Relaxed structures: amorphous Si79Ba11Mg10 oxynitride with 54% N

A learned potential made each cell by melting and quenching, and DFT then relaxed it at 0 K.

A cell of the glass, with its volume free (Ba5Mg4N32O27Si33), relaxed in r2SCAN+rVV10:
101
Lattice="11.0536 0 0 0 11.0536 0 0 0 11.0536" pbc="T T T"
O 3.519 9.205 0.047
Si 9.824 9.839 0.106
N 4.556 0.7 0.192
N 5.889 6.082 0.183
O 4.626 3.577 0.339
O 3.186 5.694 0.463
Si 1.766 4.863 0.578
O 9.123 1.914 0.652
Si 7.514 1.576 0.898
N 0.312 5.8 0.859
Mg 0.568 7.739 0.99
N 6.974 8.395 0.957
N 6.876 0.083 1.447
Si 5.965 7.141 1.547
Si 3.453 8.901 1.673
Si 5.159 0.242 1.754
N 9.328 9.897 1.821
O 4.442 7.61 1.941
Si 7.596 9.65 1.878
O 1.949 8.507 1.974
N 1.708 4.094 2.131
Si 9.325 2.544 2.17
N 7.635 2.538 2.424
Si 0.262 4.973 2.351
O 9.985 3.968 2.549
N 4.167 10.2 2.527
Ba 1.985 1.448 2.562
O 5.223 1.43 2.921
O 10.222 1.387 2.898
O 6.394 6.333 2.854
Si 9.902 10.826 3.177
O 7.09 9.107 3.312
Ba 3.793 5.433 3.45
O 11.007 6.136 3.498
Si 6.426 2.378 3.586
O 0.333 10.303 3.562
Ba 8.173 5.46 4.074
N 5.576 3.671 4.24
N 8.693 10.896 4.415
Mg 4.445 10.619 4.579
Si 7.521 9.617 4.761
Si 0.737 6.68 4.881
N 1.613 8.074 4.904
Si 1.15 9.702 4.898
N 1.856 2.63 5.009
O 1.636 5.363 5.205
N 2.443 10.789 5.234
N 6.999 1.838 5.257
O 8.39 8.339 5.363
O 6.18 10.05 5.528
Si 8.495 1.049 5.632
Si 5.485 2.774 5.671
O 4.333 1.545 5.827
Si 2.512 1.342 5.916
O 9.692 2.073 6.032
Si 1.629 3.938 6.042
N 10.451 6.704 6.028
N 10.845 9.626 6.074
Si 9.775 8.245 6.24
O 8.304 5.283 6.83
N 5.611 3.777 7.04
N 10.916 4.101 7.043
O 8.685 0.086 7.059
Si 9.984 5.516 7.165
N 2.718 4.163 7.295
N 1.999 1.443 7.493
Si 10.024 10.235 7.463
Si 9.875 2.732 7.574
Si 7.17 4.283 7.613
Ba 6.177 0.324 7.884
N 9.46 8.653 7.878
Ba 2.086 8.795 7.913
N 8.25 3.019 8.143
Si 4.141 3.887 8.09
Mg 1.366 3.217 8.59
O 0.043 10.706 8.553
O 10.143 6.182 8.717
Si 2.946 1.075 8.786
N 3.654 10.627 8.78
N 10.594 2.228 8.998
N 4.193 2.347 9.024
N 6.733 4.745 9.144
O 4.198 5.095 9.206
Si 9.54 7.699 9.298
N 5.854 9.488 9.65
Si 0.24 0.88 9.658
Si 7.767 3.472 9.817
N 7.932 7.331 9.762
O 1.808 1.21 10.042
O 1.348 4.149 10.248
Si 4.445 10.196 10.198
Mg 10.471 4.824 10.346
Si 7.357 5.806 10.319
Si 7.153 8.783 10.345
O 8.387 9.962 10.349
Si 5 2.216 10.543
N 6.774 2.203 10.54
N 10.512 8.417 10.513
N 8.542 4.611 10.84
Si 4.546 5.132 10.785
O 10.793 0.09 11.011

A cell of the glass, with its volume free (Ba5Mg4N32O27Si33), relaxed in r2SCAN+rVV10:
101
Lattice="10.9565 0 0 0 10.9565 0 0 0 10.9565" pbc="T T T"
N 9.236 5.519 0.09
Si 7.715 8.268 0.209
N 7.744 3.042 0.51
Si 10.223 6.843 0.733
N 5.478 1.442 0.765
Si 2.141 5.498 0.784
N 0.91 6.653 0.897
Ba 1.373 9.361 0.908
Si 8.78 4.225 1.15
N 2.404 1.192 1.176
O 3.512 6.128 1.414
Si 6.656 10.067 1.512
Si 6.827 1.989 1.551
O 10.17 3.545 1.589
O 7.781 0.378 1.838
N 1.84 4.14 1.888
N 7.457 8.563 1.903
Mg 4.179 0.566 2.07
N 10.563 10.873 2.179
Si 2.3 2.481 2.26
Ba 5.728 6.41 2.395
N 9.752 7.194 2.353
O 5.441 10.165 2.535
Si 0.32 3.806 2.716
N 8.105 4.802 2.675
Si 9.084 0.14 2.898
Si 8.61 8.265 3.088
N 6.782 2.307 3.156
O 2.559 9.275 3.173
O 3.562 2.092 3.277
N 0.935 2.338 3.264
Si 9.245 5.906 3.364
Si 0.187 0.86 3.461
Ba 2.097 6.743 3.652
Si 7.337 3.68 3.836
O 8.644 9.748 3.817
N 10.593 4.941 3.896
N 9.57 1.303 4.085
N 8.388 7.064 4.322
O 6.071 4.599 4.395
Si 2.359 9.938 4.63
O 0.915 10.85 4.617
Si 3.49 1.653 4.905
N 3.627 0.003 5.131
O 8.279 3.38 5.163
Ba 6.466 0.125 5.333
O 4.813 2.442 5.438
O 2.207 2.366 5.534
Si 9.35 2.174 5.574
Si 5.033 4.089 5.58
Si 10.604 4.805 5.641
N 3.719 5.115 5.581
O 1.979 8.738 5.697
Si 8.91 7.4 5.908
O 1.062 5.623 5.985
O 10.134 8.45 6.134
N 10.688 3.189 6.173
Mg 10.579 10.499 6.223
O 9.521 5.877 6.284
O 7.512 8.127 6.416
N 8.952 0.894 6.597
Si 2.524 5.162 6.725
Si 1.244 2.497 6.836
Mg 0.826 7.563 6.816
O 5.981 3.953 6.898
N 0.89 0.943 7.405
N 2.174 3.769 7.688
O 2.504 6.507 7.72
O 6.118 6.338 7.891
Si 6.974 7.75 7.908
Ba 3.236 9.706 7.88
Si 8.708 0.525 8.22
Si 6.031 4.749 8.265
O 7.284 10.737 8.28
N 5.73 8.696 8.493
N 8.526 7.395 8.681
N 10.01 10.333 8.793
Si 0.437 0.514 8.95
N 0.508 7.751 8.867
O 4.541 4.765 9.01
N 7.511 4.564 9.126
O 8.632 1.877 9.16
Si 3.034 3.981 9.19
Si 9.935 8.44 9.216
O 6.052 2.543 9.333
Si 1.914 6.817 9.315
Si 6.105 10.131 9.291
N 4.776 0.158 9.37
Mg 4.935 7.132 9.667
Si 7.571 2.959 9.757
O 1.805 10.872 9.768
N 3.335 2.463 9.924
Si 8.065 6.032 9.863
O 3.092 7.789 9.877
O 0.527 1.852 9.981
N 2.16 5.199 10.042
Si 4.911 1.627 10.123
Si 2.056 1.458 10.527
N 6.82 6.856 10.731
N 6.849 9.734 10.801
N 9.509 8.259 10.903

A cell of the glass, with its volume free (Ba4Mg5N32O27Si33), relaxed in r2SCAN+rVV10:
101
Lattice="10.8998 0 0 0 10.8998 0 0 0 10.8998" pbc="T T T"
N 4.106 5.095 0.117
N 8.14 5.42 0.142
O 3.412 9.643 0.319
O 2.22 3.096 0.44
N 6.277 3.37 0.543
N 4.338 1.285 0.622
Si 2.607 1.503 0.566
N 9.655 7.961 0.604
Si 0.274 8.787 0.66
Ba 8.72 1.256 0.885
Si 5.017 6.418 0.89
O 7.614 9.489 1.068
Si 3.118 4.219 1.2
N 1.562 7.749 1.327
Si 7.286 4.589 1.397
Si 2.964 8.688 1.475
Si 5.33 2.383 1.601
O 4.169 7.577 1.66
O 1.734 1.068 1.879
N 6.145 5.747 1.925
N 10.731 9.938 1.891
O 2.083 5.107 2.057
O 4.091 3.343 2.234
N 8.324 3.768 2.427
Mg 8.99 8.822 2.398
N 6.399 1.631 2.647
Si 1.581 6.59 2.665
Si 1.084 10.678 2.717
O 2.502 9.71 2.809
N 0.011 6.35 3.137
Si 7.599 2.576 3.38
Ba 0.129 3.632 3.456
O 8.969 1.586 3.619
Ba 5.001 10.526 3.628
Mg 5.326 5.814 3.675
O 8.332 7.459 3.719
N 2.899 6.669 3.972
O 0.435 0.487 4.081
Si 9.785 6.682 4.27
N 5.437 7.846 4.27
N 6.943 3.283 4.794
Si 9.87 0.885 4.852
O 4.46 4.366 4.912
Si 6.998 7.579 4.851
O 6.803 5.917 5.028
N 9.401 5.206 5.135
Si 3.932 7.771 5.068
O 8.977 10.433 5.115
Si 3.098 5.383 5.166
O 10.189 7.832 5.33
O 4.582 1.669 5.398
O 1.846 4.426 5.389
Si 7.764 4.666 5.372
Si 5.378 3.058 5.515
N 3.624 9.309 5.744
N 10.05 1.992 6.06
N 7.466 8.423 6.182
N 3.72 6.487 6.358
Si 8.502 9.673 6.498
N 1.411 7.905 6.848
Si 9.622 5.052 6.88
Si 10.651 7.91 6.881
Si 2.451 9.23 6.929
Mg 3.693 0.933 6.996
N 8.017 4.578 7.048
O 5.775 3.175 7.105
Mg 1.701 3.864 7.201
O 7.532 10.747 7.399
N 9.927 9.358 7.454
N 10.229 6.431 7.635
Si 2.574 6.856 7.61
Si 9.875 2.286 7.694
N 2.013 10.61 7.659
O 2.338 2.229 7.773
N 10.581 3.949 7.881
Si 7.064 3.624 8.029
Ba 5.733 8.704 8.153
O 3.238 8.236 8.349
N 1.944 5.53 8.393
Si 1.505 1.061 8.497
N 8.207 2.269 8.468
O 4.417 0.177 8.734
N 10.7 1.058 8.668
Si 0.308 5.47 8.703
Si 7.762 0.618 8.823
Si 10.35 10.184 8.939
N 6.337 4.82 9.105
O 4.707 2.731 9.405
N 8.141 7.478 9.587
Mg 2.539 9.726 9.566
N 8.77 10.358 9.706
O 6.545 0.752 9.909
Si 4.945 1.165 9.887
Si 7.057 6.173 9.923
N 0.528 9.371 9.968
O 2.087 0.877 10.059
Si 5.262 4.04 10.21
O 10.692 5.765 10.213
O 5.745 7.045 10.442
Si 9.33 6.544 10.644
Si 8.373 8.911 10.655

A cell of the glass, with its volume free (Ba4Mg4N32O28Si34), relaxed in r2SCAN+rVV10:
102
Lattice="10.8528 0 0 0 10.8528 0 0 0 10.8528" pbc="T T T"
Si 4.798 1.907 0.02
Si 3.497 6.702 0.045
O 3.093 5.163 0.352
Si 6.239 10.166 0.512
Si 7.097 3.689 0.645
Ba 0.065 8.493 0.995
O 10.028 0.145 1.122
O 1.201 3.546 1.225
O 4.944 9.528 1.228
N 8.942 6.228 1.431
O 2.226 9.808 1.364
O 6.437 7.304 1.517
O 3.475 7.487 1.488
O 5.056 1.726 1.633
O 7.558 2.503 1.589
O 6.457 4.842 1.556
N 7.245 10.837 1.747
Si 3.551 9.107 1.881
Si 7.362 6.096 2.108
Si 6.54 1.441 2.264
Si 8.939 10.833 2.303
Ba 1.833 1.172 2.494
Si 0.916 4.359 2.603
N 0.684 6.053 2.651
Si 9.691 5.752 2.928
N 10.176 4.03 3.144
O 9.157 1.359 3.284
N 9.303 9.556 3.322
O 2.17 3.688 3.464
O 3.746 9.508 3.486
N 8.037 5.821 3.632
O 6.422 1.743 3.804
Si 9.667 2.719 4.131
Si 0.903 6.656 4.259
O 10.071 7.083 4.273
N 3.706 1.382 4.407
N 1.905 7.85 4.715
Si 9.286 8.612 4.7
Si 3.767 10.586 4.783
Si 5.294 1.47 4.938
Mg 9.724 0.24 4.998
N 0.053 1.899 5.04
Si 2.443 4.075 5.02
Ba 4.802 7.495 4.995
N 8.382 3.372 5.08
O 3.957 4.628 5.149
Si 7.858 5.022 5.096
N 1.25 5.303 5.237
O 6.247 5.177 5.294
N 5.414 10.597 5.418
N 7.757 8.572 5.625
Si 1.295 8.95 5.779
N 10.48 9.318 5.753
N 2.517 10.164 5.843
N 7.983 0.68 5.997
N 5.837 2.651 6.088
Si 5.222 4.23 6.092
Si 6.934 10.198 6.206
Si 7.618 2.31 6.263
N 8.529 5.747 6.513
Si 0.707 2.259 6.564
N 2.125 3.368 6.558
Si 1.006 4.789 6.816
Si 7.774 7.342 7.005
N 10.579 3.693 7.133
N 6.138 7.166 7.312
Si 9.021 4.36 7.481
Si 2.259 10.485 7.52
O 3.534 6.957 7.642
N 1.264 1.037 7.712
O 5.011 4.741 7.702
N 1.432 8.883 7.705
N 7.931 3.096 7.776
Mg 10.171 9.333 7.795
N 1.016 6.088 7.943
N 6.492 10.172 7.922
Si 5.013 6.465 8.228
N 8.621 8.127 8.218
O 4.689 1.724 8.262
Si 2.089 7.399 8.287
Mg 6.036 3.117 8.448
O 3.64 10.31 8.389
Mg 2.749 2.421 8.487
Si 5.132 0.173 8.606
O 9.53 5.067 8.929
Si 7.793 9.44 8.908
O 9.069 10.466 9.093
Si 0.354 5.217 9.263
N 1.291 3.866 9.498
Ba 9.929 1.8 9.892
O 2.325 7.394 9.931
N 4.984 6.77 9.983
O 7.604 6.343 10.111
N 5.524 0.458 10.27
O 5.948 3.154 10.438
N 6.992 8.978 10.396
N 3.244 2.411 10.585
Si 9.02 5.667 10.62
O 10.686 6.084 10.564
Si 6.48 7.376 10.689
Si 2.295 3.769 10.835
O 8.513 4.07 10.82

A cell of the glass, with its volume free (Ba5Mg4N32O27Si33), relaxed in r2SCAN+rVV10:
101
Lattice="10.8612 0 0 0 10.8612 0 0 0 10.8612" pbc="T T T"
N 4.641 9.706 0.081
O 4.065 6.024 0.278
Si 10.753 9.212 0.349
Si 3.807 2.932 0.434
Si 5.682 5.633 0.462
O 6.127 7.433 0.517
Si 5.201 0.326 0.749
O 5.355 3.792 0.671
Si 2.598 5.421 0.761
O 1.166 8.394 1.06
N 3.933 1.453 1.166
N 2.691 3.855 1.322
N 7.899 3.133 1.648
O 9.823 9.788 1.561
O 8.12 7.596 2.045
Ba 1.837 0.068 2.132
N 6.264 5.587 2.083
O 1.764 6.101 2.085
O 10.583 2.688 2.185
Si 6.481 3.838 2.177
Si 6.513 7.276 2.184
O 6.059 10.736 2.15
Mg 1.059 4.018 2.538
Si 1.198 7.601 2.528
Si 9.165 8.71 2.603
Si 9.058 2.717 2.806
Mg 3.757 2.605 2.947
N 10.46 7.751 3.206
N 5.609 3.207 3.444
N 5.806 8.215 3.371
Si 6.502 9.806 3.418
O 8.877 1.376 3.737
N 8.232 9.592 3.719
N 1.983 8.449 3.791
O 3.583 0.943 3.9
O 2.271 3.492 3.915
O 9.112 3.931 3.976
Si 0.387 8.722 4.484
N 10.737 10.317 4.505
Si 9.116 10.847 4.589
N 6.129 10.647 4.848
Si 4.606 0.436 5.014
Mg 3.794 8.414 4.961
Si 5.598 3.494 5.052
Ba 7.986 6.968 5.065
Si 2.525 4.287 5.264
O 1.702 5.702 5.409
Si 8.889 3.798 5.581
N 4.23 4.529 5.551
O 5.064 1.977 5.817
N 7.138 3.962 5.807
N 10.788 7.8 5.886
O 3.782 10.215 5.873
Ba 1.647 0.698 5.96
N 8.454 0.131 6.214
N 10.129 4.93 6.237
O 1.624 3.331 6.309
Si 0.396 6.193 6.295
Si 6.833 10.292 6.44
N 9.663 2.584 6.497
O 3.781 7.214 6.485
N 6.847 8.623 6.718
Si 4.32 5.756 6.806
Si 0.112 3.567 7.044
N 5.97 5.912 7.3
Si 9.211 1.167 7.42
Si 6.706 4.343 7.467
Si 0.191 8.297 7.513
Si 5.087 1.841 7.568
N 5.962 0.342 7.725
O 3.4 2.101 7.712
N 1.348 9.454 7.795
O 3.322 5.006 7.907
Si 6.511 7.469 7.861
N 10.829 1.012 7.992
N 0.549 6.649 8.002
N 5.783 3.201 8.205
O 8.124 4.472 8.248
O 9.746 9.156 8.218
Si 2.735 3.532 8.358
N 0.945 3.895 8.564
N 8.002 7.101 8.743
Si 0.412 10.49 8.731
N 8.294 1.346 8.833
O 5.424 7.89 9.033
Si 6.971 0.392 9.242
Si 0.424 5.447 9.3
Ba 2.935 8.125 9.318
Si 8.653 8.542 9.332
Si 8.355 5.579 9.446
O 3.374 3.298 9.812
N 7.364 9.569 9.786
Mg 6.743 2.986 10.085
N 9.837 5.234 10.086
O 6.899 5.185 10.271
O 1.663 5.828 10.347
Si 5.88 8.802 10.348
Ba 10.158 2.34 10.443
N 0.554 10.475 10.384
N 6.154 1.141 10.487
O 9.766 8.158 10.478

A cell of the glass, with its volume free (Ba5Mg4N32O27Si33), relaxed in r2SCAN+rVV10:
101
Lattice="11.008 0 0 0 11.008 0 0 0 11.008" pbc="T T T"
Si 0.291 7.203 0.206
O 3.703 6.228 0.273
Si 8.736 10.104 0.405
O 2.283 3.688 0.491
Ba 0.926 0.58 0.604
N 7.15 9.48 0.56
N 6.17 6.901 0.718
N 1.158 5.819 0.772
Si 6.712 5.223 0.916
N 8.464 5.274 1.072
O 10.672 3.519 1.31
N 10.259 7.772 1.441
Si 1.103 4.258 1.49
Si 6.702 8.214 1.661
N 9.596 10.486 1.725
Ba 6.504 1.532 1.767
Si 9.113 6.62 1.994
Si 9.363 4.192 2.072
N 6.017 4.408 2.163
Ba 3.044 7.934 2.314
O 5.57 9.03 2.508
Si 10.432 9.236 2.548
O 1.017 9.565 2.458
O 2.021 1.394 2.684
N 7.902 7.611 2.684
O 8.744 2.929 2.863
O 1.725 4.009 2.957
N 9.838 5.482 3.12
N 4.285 2.655 3.531
Si 2.559 2.617 3.568
Si 5.497 3.952 3.653
O 2.959 6.114 3.957
Si 8.391 8.244 4.223
N 9.916 8.98 4.176
Si 5.571 9.362 4.151
N 6.613 2.632 4.277
N 5.168 10.983 4.353
Si 8.289 2.765 4.473
Ba 1.646 10.759 4.601
Si 5.237 1.615 4.66
O 7.12 9.112 4.746
Mg 1.738 4.865 4.769
Si 9.467 5.553 4.776
N 4.624 8.091 4.756
O 9.1 1.494 5.059
N 1.982 2.793 5.144
N 5.179 4.998 5.065
Si 4.107 6.493 5.05
O 8.635 6.9 5.17
N 8.682 4.175 5.367
O 10.998 5.569 5.461
N 4.966 2.264 6.235
Mg 10.077 9.099 6.378
Si 5.378 3.987 6.516
N 3.159 6.595 6.543
N 0.319 1.099 6.748
Si 9.592 1.228 6.655
Si 1.353 2.461 6.661
O 1.164 9.005 6.737
O 3.26 10.952 6.655
Si 8.462 4.058 7.132
Si 0.014 5.29 7.123
Si 3.947 1.296 7.2
O 0.77 3.897 7.242
Si 1.916 7.643 7.249
Ba 5.095 9.027 7.211
N 8.894 10.787 7.212
N 6.806 4.43 7.531
N 8.972 2.534 7.575
N 4.2 4.415 7.605
O 0.712 6.626 7.632
N 9.478 5.356 7.745
Mg 1.588 10.814 7.792
N 2.6 2.156 7.904
N 9.113 8.276 8.029
Si 3.657 5.998 8.165
O 5.008 0.737 8.336
Si 8.553 9.778 8.516
N 2.872 7.774 8.631
Si 3.331 3.493 8.708
Si 9.209 6.77 8.752
Mg 8.369 1.377 9.031
Si 6.529 5.348 8.988
N 5.18 6.46 8.957
O 6.791 9.747 9.021
N 2.583 4.979 9.214
O 7.762 6.351 9.348
O 2.264 10.335 9.563
Si 5.343 1.505 9.724
O 4.256 2.704 9.865
Si 2.748 8.845 9.901
N 9.161 10.634 9.916
O 6.853 1.895 10.037
O 10.359 6.82 9.958
O 6.345 4.578 10.441
Si 5.882 9.806 10.417
N 4.474 8.741 10.528
Si 4.941 7.055 10.553
O 5.145 0.237 10.797
Si 2.499 5.215 10.843
O 1.552 8.27 10.944
